Relaxed crystal structures

Zn(OH)F (P3m1), relaxed in r2SCAN+rVV10:
{"group": "P3m1", "cell": {"a": 3.124, "c": 4.475}, "sites": [["Zn", "1a", 0, 0, 0], ["O", "1b", "1/3", "2/3", 0.1936], ["H", "1b", "1/3", "2/3", 0.4096], ["F", "1c", "2/3", "1/3", 0.7356]]}

Zn(OH)F (R3m), relaxed in r2SCAN+rVV10:
{"group": "R3m", "cell": {"a": 3.134, "c": 14.055}, "sites": [["Zn", "3a", 0, 0, 0], ["O", "3a", 0, 0, 0.3945], ["H", "3a", 0, 0, 0.4642], ["F", "3a", 0, 0, 0.5827]]}

Zn(OH)F (P63mc), relaxed in r2SCAN+rVV10:
{"group": "P6_3mc", "cell": {"a": 3.131, "c": 8.874}, "sites": [["Zn", "2b", "1/3", "2/3", 0], ["O", "2a", 0, 0, 0.0962], ["H", "2a", 0, 0, 0.2052], ["F", "2b", "1/3", "2/3", 0.3661]]}

Zn(OH)F (P63mc), relaxed in r2SCAN+rVV10:
{"group": "P6_3mc", "cell": {"a": 3.134, "c": 9.374}, "sites": [["Zn", "2a", 0, 0, 0], ["O", "2b", "1/3", "2/3", 0.0918], ["H", "2b", "1/3", "2/3", 0.1963], ["F", "2b", "1/3", "2/3", 0.374]]}

Zn(OH)F (Pmn21), relaxed in r2SCAN+rVV10:
{"group": "Pmn2_1", "cell": {"a": 3.078, "b": 5.066, "c": 4.554}, "sites": [["Zn", "2a", 0, 0.274, 0], ["O", "2a", 0, 0.6108, 0.2408], ["H", "2a", 0, 0.7345, 0.0762], ["F", "2a", 0, 0.9071, 0.7508]]}
